Relaxed structures from a DFT study of N2H4 adsorbed on bare RuAl(110)

They can include metastable forms and reference structures, such as a clean host or a free molecule. Learned potentials proposed many of the starting structures, and made any amorphous part.

A slab (Al32H4N2Ru32), relaxed in rev-vdW-DF2 with the first 32 atoms held:
70
Lattice="11.9714 0 0 -5.9857 8.465 0 0 0 23.1242" pbc="T T F"
Al 1.496 0 5.027
Al 4.489 0 5.027
Al 7.482 0 5.027
Al 10.475 0 5.027
Ru 0 2.116 5.027
Ru 2.993 2.116 5.027
Ru 5.986 2.116 5.027
Ru 8.978 2.116 5.027
Al -1.496 4.233 5.027
Al 1.496 4.233 5.027
Al 4.489 4.233 5.027
Al 7.482 4.233 5.027
Ru -2.993 6.349 5.027
Ru 0 6.349 5.027
Ru 2.993 6.349 5.027
Ru 5.986 6.349 5.027
Ru 0 0 7.143
Ru 2.993 0 7.143
Ru 5.986 0 7.143
Ru 8.978 0 7.143
Al -1.496 2.116 7.143
Al 1.496 2.116 7.143
Al 4.489 2.116 7.143
Al 7.482 2.116 7.143
Ru -2.993 4.233 7.143
Ru 0 4.233 7.143
Ru 2.993 4.233 7.143
Ru 5.986 4.233 7.143
Al -4.489 6.349 7.143
Al -1.496 6.349 7.143
Al 1.496 6.349 7.143
Al 4.489 6.349 7.143
Al 1.498 0.002 9.23
Al 4.489 0 9.223
Al 10.475 0 9.221
Ru 0.001 2.122 9.246
Ru 2.992 2.121 9.246
Ru 5.98 2.128 9.235
Ru 8.986 2.129 9.235
Al 1.497 4.233 9.232
Ru -2.987 6.337 9.235
Ru 0.001 6.344 9.246
Ru 2.992 6.343 9.246
Ru 5.979 6.336 9.235
Al 1.496 8.464 9.23
Al -1.501 4.233 9.253
Al 4.494 4.232 9.253
Al 7.482 4.233 9.271
Ru 3.021 0.018 11.328
Ru 11.947 0.022 11.321
Al 7.487 2.036 11.283
Ru 0.013 4.233 11.333
Ru 2.98 4.233 11.333
Al -4.494 6.43 11.283
Ru -0.028 8.448 11.328
Ru 3.017 8.444 11.321
Al 1.497 2.111 11.38
Al 4.509 2.147 11.367
Al 10.453 2.144 11.375
Ru 6.049 4.235 11.449
Ru 8.916 4.23 11.448
Al -1.516 6.319 11.367
Al 4.511 6.322 11.375
Al 1.496 6.355 11.38
N 6.737 4.182 13.544
N 8.229 4.284 13.543
H 6.487 3.276 13.958
H -3.491 5.19 13.957
H 8.617 3.546 14.145
H 6.35 4.919 14.146

A slab (Al32H4N2Ru32), relaxed in vdW-DF2 with the first 32 atoms held:
70
Lattice="12.2309 0 0 -6.1155 8.6486 0 0 0 23.6256" pbc="T T F"
Al 1.528 0 5.136
Al 4.586 0 5.136
Al 7.644 0 5.136
Al 10.702 0 5.136
Ru 0 2.162 5.136
Ru 3.058 2.162 5.136
Ru 6.116 2.162 5.136
Ru 9.173 2.162 5.136
Al -1.529 4.324 5.136
Al 1.529 4.324 5.136
Al 4.586 4.324 5.136
Al 7.644 4.324 5.136
Ru -3.058 6.487 5.136
Ru 0 6.487 5.136
Ru 3.058 6.487 5.136
Ru 6.116 6.487 5.136
Ru 0 0 7.298
Ru 3.058 0 7.298
Ru 6.116 0 7.298
Ru 9.173 0 7.298
Al -1.528 2.162 7.298
Al 1.529 2.162 7.298
Al 4.586 2.162 7.298
Al 7.644 2.162 7.298
Ru -3.058 4.324 7.298
Ru 0 4.324 7.298
Ru 3.058 4.324 7.298
Ru 6.116 4.324 7.298
Al -4.586 6.487 7.298
Al -1.528 6.487 7.298
Al 1.529 6.487 7.298
Al 4.586 6.487 7.298
Al 1.53 0.002 9.428
Al 4.587 0 9.422
Al 10.702 0 9.42
Ru 0.001 2.168 9.443
Ru 3.057 2.168 9.442
Ru 6.109 2.177 9.431
Ru 9.181 2.177 9.43
Al 1.529 4.324 9.43
Ru -3.051 6.472 9.431
Ru 0.001 6.481 9.442
Ru 3.057 6.481 9.443
Ru 6.107 6.472 9.43
Al 1.528 8.647 9.428
Al -1.537 4.324 9.456
Al 4.595 4.325 9.456
Al 7.644 4.324 9.479
Al 7.652 2.075 11.513
Al -4.594 6.574 11.513
Ru 3.085 0.017 11.578
Ru 12.207 0.024 11.571
Al 1.532 2.155 11.622
Al 4.604 2.195 11.606
Al 10.679 2.19 11.615
Ru 0.015 4.323 11.583
Ru 3.043 4.326 11.583
Al -1.546 6.455 11.606
Al 1.526 6.494 11.622
Al 4.61 6.459 11.615
Ru -0.027 8.633 11.579
Ru 3.082 8.625 11.571
Ru 6.172 4.331 11.703
Ru 9.117 4.319 11.703
N 6.89 4.231 13.92
N 8.401 4.417 13.919
H 6.714 3.285 14.26
H -3.654 5.363 14.26
H 8.815 3.77 14.593
H 6.476 4.879 14.595

A slab (Al32H4N2Ru32), relaxed in RPBE with the first 32 atoms held:
70
Lattice="12.0857 0 0 -6.0428 8.5458 0 0 0 23.345" pbc="T T F"
Al 1.51 0 5.075
Al 4.532 0 5.075
Al 7.554 0 5.075
Al 10.575 0 5.075
Ru 0 2.137 5.075
Ru 3.022 2.137 5.075
Ru 6.043 2.137 5.075
Ru 9.064 2.137 5.075
Al -1.51 4.273 5.075
Al 1.51 4.273 5.075
Al 4.532 4.273 5.075
Al 7.554 4.273 5.075
Ru -3.022 6.41 5.075
Ru 0 6.41 5.075
Ru 3.022 6.41 5.075
Ru 6.043 6.41 5.075
Ru 0 0 7.212
Ru 3.022 0 7.212
Ru 6.043 0 7.212
Ru 9.064 0 7.212
Al -1.51 2.137 7.212
Al 1.51 2.137 7.212
Al 4.532 2.137 7.212
Al 7.554 2.137 7.212
Ru -3.022 4.273 7.212
Ru 0 4.273 7.212
Ru 3.022 4.273 7.212
Ru 6.043 4.273 7.212
Al -4.532 6.41 7.212
Al -1.51 6.41 7.212
Al 1.51 6.41 7.212
Al 4.532 6.41 7.212
Al 1.512 0.003 9.323
Al 4.532 0 9.318
Al 10.575 0 9.315
Ru 0 2.142 9.329
Ru 3.022 2.142 9.328
Ru 6.038 2.147 9.317
Ru 9.072 2.148 9.316
Al -1.518 4.273 9.35
Al 1.51 4.273 9.325
Al 4.54 4.273 9.35
Ru -3.016 6.398 9.317
Ru 0 6.403 9.328
Ru 3.021 6.404 9.329
Ru 6.036 6.397 9.316
Al 1.51 8.543 9.323
Al 7.554 4.273 9.369
Ru 3.047 0.015 11.443
Ru 12.063 0.022 11.437
Al 7.561 2.062 11.371
Ru 0.014 4.272 11.449
Ru 3.008 4.274 11.449
Al -4.54 6.484 11.372
Ru -0.025 8.531 11.443
Ru 3.044 8.525 11.436
Al 1.512 2.131 11.464
Al 4.55 2.167 11.453
Al 10.553 2.164 11.461
Al -1.528 6.379 11.454
Al 1.508 6.415 11.464
Al 4.553 6.383 11.461
Ru 6.103 4.279 11.569
Ru 9.003 4.269 11.569
N 6.817 4.163 13.722
N 8.291 4.382 13.723
H 6.658 3.194 14.013
H -3.638 5.35 14.016
H 8.733 3.772 14.419
H 6.374 4.772 14.42
